Relaxed structures: Pm-3m Ti3InN(111) on P63mc AlN(10-10)

1 cell of Ti3InN(111) on 2 of AlN(10-10), with [1-10] along [1-21-3]; the film is strained by +5.0% and −2.9% in the plane and −0.8% along its normal. The learned potential PET-MAD placed the film on the substrate, for up to three pairs of terminations. DFT then relaxed up to 6 Å on each side of the interface, with the rest of the substrate held and the rest of the film rigid, and the same atoms of each slab alone.

The interface (28 Al, 5 In, 33 N and 15 Ti atoms), relaxed in r2SCAN+rVV10:
81
Lattice="3.1016 4.9718 0 -3.1016 4.9718 0 0 0 43.2" pbc="T T F"
N -0.002 3.088 6.825
N -0.002 8.06 6.825
Al -0.003 4.838 7.021
Al -0.003 9.81 7.021
Al -1.552 2.504 7.591
Al 1.55 2.504 7.591
N -1.553 5.576 7.654
N 1.548 5.576 7.654
N -1.552 3.065 9.464
N 1.55 3.065 9.464
Al -1.552 4.949 9.5
Al 1.55 4.949 9.5
Al -0.001 2.49 10.347
Al -0.001 7.461 10.347
N -0.002 0.586 10.351
N -0.002 5.558 10.351
N 0 3.066 12.145
Al 0 4.963 12.145
N 0 8.038 12.145
Al 0 9.935 12.145
N -1.551 5.552 13.04
N 1.551 5.552 13.04
Al -1.551 7.449 13.04
Al 1.551 7.449 13.04
N -1.551 3.066 14.831
N 1.551 3.066 14.831
Al -1.551 4.963 14.831
Al 1.551 4.963 14.831
N 0 0.58 15.727
Al 0 2.478 15.727
N 0 5.552 15.727
Al 0 7.449 15.727
N 0 3.066 17.517
Al 0 4.963 17.517
N 0 8.038 17.517
Al 0 9.935 17.517
N -1.551 5.552 18.413
N 1.551 5.552 18.413
Al -1.551 7.449 18.413
Al 1.551 7.449 18.413
N -1.55 3.067 20.202
N 1.551 3.067 20.202
Al -1.549 4.965 20.209
Al 1.55 4.965 20.209
N 0 0.582 21.109
Al 0 2.476 21.088
N 0 5.551 21.113
Al 0 7.444 21.088
N 0 3.095 22.875
Al 0 4.975 22.925
N 0 8.046 22.869
Al 0 9.932 22.908
Al -1.542 2.502 23.78
Al 1.542 2.502 23.779
N -1.554 5.569 23.78
N 1.555 5.569 23.78
Ti -1.659 5.524 25.759
Ti 1.66 5.524 25.759
Ti 0 3.03 26.2
In 0 7.956 26.169
N 0 1.347 27.214
In -0.001 4.763 28.363
Ti 0 9.666 28.409
Ti -1.588 7.202 28.507
Ti 1.588 7.202 28.507
N -0.001 8.044 29.635
In -0.001 1.431 30.826
Ti -1.552 3.917 30.826
Ti 1.548 3.918 30.826
Ti -0.001 6.404 30.826
N -0.004 4.758 32.024
Ti -0.004 3.108 33.208
Ti -1.552 5.585 33.22
Ti 1.543 5.585 33.216
In -0.002 8.086 33.172
N -0.005 1.464 34.416
In -0.009 4.784 35.594
Ti -1.568 7.285 35.669
Ti 1.545 7.286 35.66
Ti -0.012 9.821 35.71
N -0.007 8.062 36.439

The strained slab of Pm-3m Ti3InN(111) alone (5 In, 5 N and 15 Ti atoms), relaxed in r2SCAN+rVV10:
25
Lattice="3.1016 4.9718 0 -3.1016 4.9718 0 0 0 24" pbc="T T F"
In 0.002 7.973 6.661
Ti 0.003 2.981 6.994
Ti -1.609 5.505 7.097
Ti 1.613 5.505 7.097
N 0.001 1.4 8.204
In 0 4.702 9.335
Ti -1.545 7.201 9.356
Ti 1.547 7.201 9.357
Ti 0.001 9.658 9.363
N 0 8.007 10.546
In 0 1.393 11.739
Ti -1.551 3.878 11.739
Ti 1.549 3.88 11.739
Ti 0 6.366 11.739
N -0.003 4.72 12.937
Ti -0.003 3.07 14.121
Ti -1.551 5.546 14.133
Ti 1.544 5.547 14.129
In -0.001 8.048 14.085
N -0.004 1.425 15.329
In -0.008 4.746 16.507
Ti -1.567 7.246 16.582
Ti 1.546 7.248 16.573
Ti -0.011 9.782 16.623
N -0.006 8.024 17.352

The interface (28 Al, 5 In, 33 N and 15 Ti atoms), relaxed in r2SCAN+rVV10:
81
Lattice="3.1016 4.9718 0 -3.1016 4.9718 0 0 0 43.2" pbc="T T F"
N -0.002 3.088 6.92
N -0.002 8.06 6.92
Al -0.003 4.838 7.117
Al -0.003 9.81 7.117
Al -1.552 2.504 7.687
Al 1.55 2.504 7.687
N -1.553 5.576 7.75
N 1.548 5.576 7.75
N -1.552 3.065 9.56
N 1.55 3.065 9.56
Al -1.552 4.949 9.596
Al 1.55 4.949 9.596
N -0.002 0.586 10.446
Al -0.001 2.49 10.442
N -0.002 5.558 10.446
Al -0.001 7.461 10.442
N 0 3.066 12.241
Al 0 4.963 12.241
N 0 8.038 12.241
Al 0 9.935 12.241
N -1.551 5.552 13.136
N 1.551 5.552 13.136
Al -1.551 7.449 13.136
Al 1.551 7.449 13.136
N -1.551 3.066 14.927
N 1.551 3.066 14.927
Al -1.551 4.963 14.927
Al 1.551 4.963 14.927
N 0 0.58 15.822
Al 0 2.478 15.822
N 0 5.552 15.822
Al 0 7.449 15.822
N 0 3.066 17.613
Al 0 4.963 17.613
N 0 8.038 17.613
Al 0 9.935 17.613
N -1.551 5.552 18.508
N 1.551 5.552 18.508
Al -1.551 7.449 18.508
Al 1.551 7.449 18.508
N -1.551 3.068 20.297
N 1.551 3.059 20.308
Al -1.551 4.966 20.301
Al 1.551 4.958 20.299
N -0.006 0.577 21.194
Al -0.008 2.472 21.194
N 0.006 5.549 21.194
Al 0.009 7.444 21.194
N -0.019 3.075 22.989
Al -3.084 4.963 22.991
Al -0.017 4.963 22.991
N 0.02 8.046 22.989
Al 1.551 2.49 23.839
N -1.551 5.604 23.81
N 1.551 5.542 23.878
Al 1.551 7.437 23.914
N 1.551 3.162 25.608
Ti 1.551 5.204 25.835
In -1.55 5.049 26.01
Ti -0.072 2.691 26.579
Ti 0.073 7.662 26.579
N 1.551 6.437 27.51
Ti 0.023 0.475 28.562
Ti -0.021 5.447 28.563
Ti -1.55 3.006 28.886
In 1.551 3.034 28.884
N -1.551 4.733 29.921
Ti 0 3.845 31.169
Ti -1.55 6.33 31.17
In 1.552 6.331 31.17
Ti -0.001 8.815 31.17
N 1.548 3.013 32.347
In -1.551 4.65 33.528
Ti 0.031 2.195 33.582
Ti 1.554 4.655 33.551
Ti -0.035 7.164 33.572
N 1.545 6.346 34.67
Ti -0.07 0.487 35.817
Ti 0.061 5.449 35.813
Ti -1.56 2.885 35.976
In 1.55 2.938 36.258

The strained slab of Pm-3m Ti3InN(111) alone (5 In, 5 N and 15 Ti atoms), relaxed in r2SCAN+rVV10:
25
Lattice="3.1016 4.9718 0 -3.1016 4.9718 0 0 0 24" pbc="T T F"
N 1.558 2.801 6.729
Ti -0.032 2.035 7.444
In -1.544 4.52 7.377
Ti 1.557 4.575 7.434
Ti 0.045 7.007 7.443
N 1.558 6.181 8.664
Ti -0.002 0.336 9.872
In 1.557 2.829 9.86
Ti -1.544 2.851 9.881
Ti 0.016 5.308 9.872
N -1.545 4.498 11.067
Ti 0.007 3.647 12.263
Ti -1.544 6.131 12.264
In 1.558 6.132 12.263
Ti 0.005 8.617 12.263
N 1.555 2.815 13.44
In -1.544 4.452 14.622
Ti 1.561 4.457 14.644
Ti 0.037 1.996 14.675
Ti -0.029 6.966 14.665
N 1.552 6.148 15.763
Ti -0.064 0.289 16.91
Ti 0.067 5.25 16.907
Ti -1.554 2.687 17.069
In 1.557 2.74 17.351
